Relaxed structures: Pmmn Cu3Al(021) on P63/m Ba4Ta2O9(0001)

3 cells of Cu3Al(021) on 4 of Ba4Ta2O9(0001), with [01-2] along [1-100]; the film is strained by +1.7% and −3.1% in the plane and +0.3% along its normal. The learned potential PET-MAD placed the film on the substrate, for up to three pairs of terminations. DFT then relaxed up to 6 Å on each side of the interface, with the rest of the substrate held and the rest of the film rigid, and the same atoms of each slab alone.

The interface (36 Al, 48 Ba, 108 Cu, 108 O and 24 Ta atoms), relaxed in r2SCAN+rVV10:
324
Lattice="0 10.5126 0 -12.1389 0 0 0 0 51.84" pbc="T T F"
Ba -12.103 10.47 6.769
Ba -6.033 10.47 6.769
O -10.125 10.033 8.085
O -4.056 10.033 8.085
O -7.34 9.132 8.247
O -1.27 9.132 8.247
O -6.428 1.758 8.254
O -0.359 1.758 8.254
O -10.588 4.026 8.304
O -4.518 4.026 8.304
O -7.381 4.54 8.335
O -1.312 4.54 8.335
O -9.532 7.179 8.28
O -3.463 7.179 8.28
Ba -12.097 6.808 8.599
Ba -6.027 6.808 8.599
Ba -9.107 1.915 8.727
Ba -3.038 1.915 8.727
Ta -6.088 3.471 9.11
Ta -0.018 3.471 9.11
Ta -9.051 8.76 9.088
Ta -2.981 8.76 9.088
Ba -9.096 5.264 10.427
Ba -3.027 5.264 10.427
O -10.964 2.469 10.617
O -4.894 2.469 10.617
O -7.531 2.931 10.63
O -1.462 2.931 10.63
O -11.881 5 10.589
O -5.811 5 10.589
O -7.924 7.766 10.583
O -1.855 7.766 10.583
O -10.537 8.309 10.553
O -4.467 8.309 10.553
O -8.789 10.291 10.587
O -2.719 10.291 10.587
Ba -6.073 0.001 10.684
Ba -0.004 0.001 10.684
Ta -6.069 3.504 12.08
Ta 0 3.504 12.08
Ta -9.104 8.761 12.08
Ta -3.035 8.761 12.08
Ba -9.104 1.752 12.528
Ba -3.035 1.752 12.528
Ba -6.069 7.008 12.528
Ba 0 7.008 12.528
O -6.485 1.862 12.924
O -0.415 1.862 12.924
O -10.509 3.966 12.924
O -4.439 3.966 12.924
O -7.284 4.685 12.924
O -1.214 4.685 12.924
O -9.52 7.118 12.924
O -3.45 7.118 12.924
O -7.474 9.222 12.924
O -1.405 9.222 12.924
O -10.319 9.941 12.924
O -4.249 9.941 12.924
Ba -6.069 0 14.698
Ba 0 0 14.698
Ba -9.104 5.256 14.698
Ba -3.035 5.256 14.698
O -7.89 0.571 16.472
O -1.82 0.571 16.472
O -10.734 1.291 16.472
O -4.665 1.291 16.472
O -8.689 3.394 16.472
O -2.619 3.394 16.472
O -10.924 5.827 16.472
O -4.855 5.827 16.472
O -7.699 6.547 16.472
O -1.63 6.547 16.472
O -11.723 8.651 16.472
O -5.654 8.651 16.472
Ba -6.069 3.504 16.869
Ba 0 3.504 16.869
Ba -9.104 8.761 16.869
Ba -3.035 8.761 16.869
Ta -9.104 1.752 17.317
Ta -3.035 1.752 17.317
Ta -6.069 7.008 17.317
Ta 0 7.008 17.317
Ba -6.069 0 18.803
Ba 0 0 18.803
O -9.394 0.235 18.803
O -3.325 0.235 18.803
O -7.645 2.26 18.803
O -1.576 2.26 18.803
O -10.273 2.762 18.803
O -4.204 2.762 18.803
Ba -9.104 5.256 18.803
Ba -3.035 5.256 18.803
O -6.359 5.491 18.803
O -0.29 5.491 18.803
O -10.68 7.516 18.803
O -4.61 7.516 18.803
O -7.239 8.018 18.803
O -1.169 8.018 18.803
Ta -9.104 1.752 20.289
Ta -3.035 1.752 20.289
Ta -6.069 7.008 20.289
Ta 0 7.008 20.289
Ba -6.069 3.504 20.736
Ba 0 3.504 20.736
Ba -9.104 8.761 20.736
Ba -3.035 8.761 20.736
O -7.89 0.571 21.133
O -1.82 0.571 21.133
O -10.734 1.291 21.133
O -4.665 1.291 21.133
O -8.689 3.394 21.133
O -2.619 3.394 21.133
O -10.924 5.827 21.133
O -4.855 5.827 21.133
O -7.699 6.547 21.133
O -1.63 6.547 21.133
O -11.723 8.651 21.133
O -5.654 8.651 21.133
Ba -6.069 0 22.907
Ba 0 0 22.907
Ba -9.104 5.256 22.907
Ba -3.035 5.256 22.907
O -6.485 1.862 24.681
O -0.415 1.862 24.681
O -10.509 3.966 24.681
O -4.439 3.966 24.681
O -7.284 4.685 24.681
O -1.214 4.685 24.681
O -9.52 7.118 24.681
O -3.45 7.118 24.681
O -7.474 9.222 24.681
O -1.405 9.222 24.681
O -10.319 9.941 24.681
O -4.249 9.941 24.681
Ba -9.104 1.752 25.078
Ba -3.035 1.752 25.078
Ba -6.069 7.008 25.078
Ba 0 7.008 25.078
Ta -6.069 3.5 25.531
Ta 0.001 3.504 25.528
Ta -9.106 8.763 25.514
Ta -3.036 8.763 25.515
Ba -9.098 5.247 26.927
Ba -3.049 5.252 26.92
O -10.98 2.471 27.012
O -4.894 2.497 27.011
O -7.504 3.031 27.043
O -11.811 5.016 27.001
O -5.756 5.025 27.009
O -7.932 7.743 27.003
O -1.867 7.742 26.993
O -10.575 8.213 26.959
O -4.506 8.205 26.974
O -8.83 10.252 27.026
O -2.787 10.257 27.026
O -1.441 3.045 27.051
Ba -6.062 0.005 27.155
Ba -0.007 0.006 27.161
Ta -12.093 3.465 28.507
Ta -6.028 3.494 28.519
Ta -9.129 8.734 28.499
Ta -3.061 8.734 28.503
Ba -6.075 7.152 28.924
Ba -0.008 7.182 28.881
Ba -9.048 1.54 29.05
Ba -3.042 1.552 29.05
O -6.472 1.891 29.32
O -10.375 3.807 29.306
O -4.326 3.886 29.327
O -9.518 7.015 29.284
O -3.419 7.017 29.304
O -1.499 9.274 29.344
O -10.442 9.803 29.265
O -4.367 9.79 29.301
O -0.471 1.912 29.354
O -7.15 4.756 29.43
O -7.585 9.252 29.392
O -0.978 4.794 29.451
Ba -9.135 5.195 30.794
Ba -2.914 5.198 30.8
Al -12.115 8.812 33.315
Al -8.068 8.825 33.319
Al -4.011 8.822 33.336
Cu -12.112 0.946 33.407
Cu -12.111 3.627 33.394
Cu -12.111 6.2 33.442
Cu -8.076 0.948 33.457
Cu -4.007 0.947 33.461
Cu -8.055 3.59 33.522
Cu -4.03 3.59 33.52
Cu -8.034 6.222 33.575
Cu -4.051 6.219 33.578
Al -10.1 2.28 33.97
Al -6.042 2.253 33.969
Al -1.984 2.281 33.971
Cu -10.09 7.516 34.038
Cu -1.993 7.511 34.042
Cu -10.094 10.143 34.026
Cu -6.041 10.148 34.039
Cu -1.989 10.145 34.032
Cu -10.087 4.907 34.113
Cu -6.042 4.895 34.095
Cu -1.996 4.906 34.115
Cu -6.042 7.55 34.052
Cu -12.111 2.246 35.588
Cu -8.066 2.233 35.638
Cu -4.017 2.233 35.639
Al -12.111 4.874 35.585
Al -8.063 4.874 35.642
Al -4.02 4.872 35.643
Cu -12.111 7.523 35.615
Cu -8.069 10.146 35.584
Cu -4.014 10.147 35.589
Cu -12.11 10.15 35.565
Cu -8.069 7.546 35.656
Cu -4.014 7.544 35.66
Cu -10.092 0.956 36.285
Cu -6.042 0.95 36.295
Cu -1.99 0.956 36.286
Cu -10.092 3.538 36.319
Cu -6.042 3.535 36.318
Cu -1.99 3.537 36.32
Cu -10.091 6.23 36.313
Cu -6.042 6.234 36.309
Cu -1.991 6.228 36.315
Al -10.095 8.845 36.284
Al -6.042 8.849 36.295
Al -1.987 8.845 36.285
Al -12.11 0.943 37.794
Al -8.066 0.937 37.81
Al -4.016 0.937 37.811
Cu -12.111 3.564 37.826
Cu -8.065 3.562 37.841
Cu -4.018 3.561 37.842
Cu -12.111 6.203 37.81
Cu -8.064 6.207 37.822
Cu -4.019 6.205 37.824
Cu -12.11 8.821 37.812
Cu -8.067 8.826 37.823
Cu -4.016 8.826 37.825
Cu -10.087 2.274 38.528
Cu -6.041 2.274 38.528
Cu -1.995 2.274 38.528
Al -10.088 4.9 38.528
Al -6.042 4.9 38.528
Al -1.995 4.9 38.528
Cu -10.087 7.533 38.537
Cu -6.041 7.533 38.537
Cu -1.995 7.533 38.537
Cu -10.087 10.142 38.537
Cu -6.041 10.142 38.537
Cu -1.995 10.142 38.537
Cu -12.111 2.224 40.047
Cu -8.064 2.224 40.047
Cu -4.018 2.224 40.047
Cu -12.111 4.833 40.047
Cu -8.064 4.833 40.047
Cu -4.018 4.833 40.047
Al -12.111 7.467 40.056
Al -8.065 7.467 40.056
Al -4.018 7.467 40.056
Cu -12.111 10.092 40.056
Cu -8.064 10.092 40.056
Cu -4.018 10.092 40.056
Al -10.088 0.906 40.728
Al -6.042 0.906 40.728
Al -1.996 0.906 40.728
Cu -10.087 3.546 40.723
Cu -6.041 3.546 40.723
Cu -1.994 3.546 40.723
Cu -10.087 6.169 40.736
Cu -6.041 6.169 40.736
Cu -1.995 6.169 40.736
Cu -10.088 8.8 40.74
Cu -6.042 8.8 40.74
Cu -1.995 8.8 40.74
Al -12.111 3.549 42.249
Al -8.065 3.549 42.249
Al -4.018 3.549 42.249
Cu -12.11 6.162 42.24
Cu -8.064 6.162 42.24
Cu -4.018 6.162 42.24
Cu -12.111 0.902 42.252
Cu -8.065 0.902 42.252
Cu -4.019 0.902 42.252
Cu -12.111 8.82 42.261
Cu -8.065 8.82 42.261
Cu -4.018 8.82 42.261
Cu -10.088 2.233 42.907
Cu -6.042 2.233 42.907
Cu -1.995 2.233 42.907
Cu -10.088 4.855 42.902
Cu -6.041 4.855 42.902
Cu -1.995 4.855 42.902
Al -10.088 7.48 42.936
Al -6.042 7.48 42.936
Al -1.996 7.48 42.936
Cu -10.088 10.119 42.909
Cu -6.042 10.119 42.909
Cu -1.995 10.119 42.909
Cu -12.112 2.236 44.476
Cu -8.066 2.236 44.476
Cu -4.019 2.236 44.476
Cu -12.112 4.867 44.483
Cu -8.066 4.867 44.483
Cu -4.019 4.867 44.483
Cu -12.112 7.481 44.47
Cu -8.066 7.481 44.47
Cu -4.019 7.481 44.47
Al -12.113 10.125 44.566
Al -8.067 10.125 44.566
Al -4.021 10.125 44.566
Cu -10.09 0.936 45.034
Cu -6.044 0.936 45.034
Cu -1.998 0.936 45.034
Al -10.09 3.544 45.111
Al -6.043 3.544 45.111
Al -1.997 3.544 45.111
Cu -10.088 6.167 45.058
Cu -6.042 6.167 45.058
Cu -1.996 6.167 45.058
Cu -10.091 8.786 45.071
Cu -6.044 8.786 45.071
Cu -1.998 8.786 45.071

The strained slab of Pmmn Cu3Al(021) alone (36 Al and 108 Cu atoms), relaxed in r2SCAN+rVV10:
144
Lattice="0 10.5126 0 -12.1389 0 0 0 0 25.6" pbc="T T F"
Cu -12.109 3.605 6.939
Cu -8.063 3.605 6.939
Cu -4.016 3.605 6.939
Al -12.109 8.814 6.937
Al -8.063 8.814 6.937
Al -4.016 8.814 6.937
Cu -12.109 0.943 7.007
Cu -8.063 0.943 7.007
Cu -4.016 0.943 7.007
Cu -12.109 6.199 6.964
Cu -8.062 6.199 6.964
Cu -4.016 6.199 6.964
Al -10.086 2.283 7.488
Al -6.039 2.283 7.488
Al -1.993 2.283 7.488
Cu -10.086 4.901 7.566
Cu -6.039 4.901 7.566
Cu -1.993 4.901 7.566
Cu -10.086 7.496 7.57
Cu -6.039 7.496 7.57
Cu -1.993 7.496 7.57
Cu -10.086 10.149 7.572
Cu -6.039 10.149 7.572
Cu -1.993 10.149 7.572
Cu -12.109 2.257 9.134
Cu -8.062 2.257 9.134
Cu -4.016 2.257 9.134
Al -12.109 4.881 9.082
Al -8.062 4.881 9.082
Al -4.016 4.881 9.082
Cu -12.109 10.15 9.137
Cu -8.062 10.15 9.137
Cu -4.016 10.15 9.137
Cu -12.109 7.51 9.154
Cu -8.062 7.51 9.154
Cu -4.016 7.51 9.154
Cu -10.085 0.966 9.803
Cu -6.039 0.966 9.803
Cu -1.993 0.966 9.803
Cu -10.085 3.556 9.821
Cu -6.039 3.556 9.821
Cu -1.993 3.556 9.821
Cu -10.085 6.21 9.823
Cu -6.039 6.21 9.823
Cu -1.993 6.21 9.823
Al -10.085 8.832 9.799
Al -6.039 8.832 9.799
Al -1.993 8.832 9.799
Al -12.108 0.951 11.323
Al -8.062 0.951 11.323
Al -4.016 0.951 11.323
Cu -12.109 3.573 11.335
Cu -8.062 3.573 11.335
Cu -4.016 3.573 11.335
Cu -12.109 6.2 11.322
Cu -8.062 6.2 11.322
Cu -4.016 6.2 11.322
Cu -12.108 8.821 11.333
Cu -8.062 8.821 11.333
Cu -4.016 8.821 11.333
Cu -10.085 2.277 12.036
Cu -6.039 2.277 12.036
Cu -1.992 2.277 12.036
Al -10.086 4.903 12.036
Al -6.039 4.903 12.036
Al -1.993 4.903 12.036
Cu -10.085 7.536 12.045
Cu -6.039 7.536 12.045
Cu -1.993 7.536 12.045
Cu -10.085 10.146 12.044
Cu -6.039 10.146 12.044
Cu -1.992 10.146 12.044
Cu -12.108 2.227 13.554
Cu -8.062 2.227 13.554
Cu -4.016 2.227 13.554
Cu -12.108 4.836 13.554
Cu -8.062 4.836 13.554
Cu -4.016 4.836 13.554
Al -12.109 7.47 13.563
Al -8.062 7.47 13.563
Al -4.016 7.47 13.563
Cu -12.108 10.096 13.563
Cu -8.062 10.096 13.563
Cu -4.016 10.096 13.563
Al -10.086 0.91 14.235
Al -6.04 0.91 14.235
Al -1.993 0.91 14.235
Cu -10.085 3.549 14.231
Cu -6.038 3.549 14.231
Cu -1.992 3.549 14.231
Cu -10.085 6.172 14.244
Cu -6.039 6.172 14.244
Cu -1.992 6.172 14.244
Cu -10.086 8.803 14.248
Cu -6.04 8.803 14.248
Cu -1.993 8.803 14.248
Cu -12.108 6.165 15.748
Cu -8.062 6.165 15.748
Cu -4.015 6.165 15.748
Cu -12.109 0.905 15.76
Cu -8.063 0.905 15.76
Cu -4.016 0.905 15.76
Al -12.109 3.553 15.757
Al -8.062 3.553 15.757
Al -4.016 3.553 15.757
Cu -12.109 8.823 15.768
Cu -8.062 8.823 15.768
Cu -4.016 8.823 15.768
Cu -10.086 2.237 16.414
Cu -6.04 2.237 16.414
Cu -1.993 2.237 16.414
Cu -10.085 4.858 16.41
Cu -6.039 4.858 16.41
Cu -1.993 4.858 16.41
Al -10.086 7.483 16.444
Al -6.04 7.483 16.444
Al -1.993 7.483 16.444
Cu -10.086 10.123 16.417
Cu -6.04 10.123 16.417
Cu -1.993 10.123 16.417
Cu -12.11 2.239 17.984
Cu -8.063 2.239 17.984
Cu -4.017 2.239 17.984
Cu -12.11 4.871 17.991
Cu -8.063 4.871 17.991
Cu -4.017 4.871 17.991
Cu -12.11 7.485 17.977
Cu -8.063 7.485 17.977
Cu -4.017 7.485 17.977
Al -12.111 10.128 18.074
Al -8.065 10.128 18.074
Al -4.019 10.128 18.074
Cu -10.088 0.94 18.541
Cu -6.042 0.94 18.541
Cu -1.996 0.94 18.541
Al -10.088 3.548 18.619
Al -6.041 3.548 18.619
Al -1.995 3.548 18.619
Cu -10.086 6.17 18.566
Cu -6.04 6.17 18.566
Cu -1.994 6.17 18.566
Cu -10.088 8.789 18.578
Cu -6.042 8.789 18.578
Cu -1.996 8.789 18.578
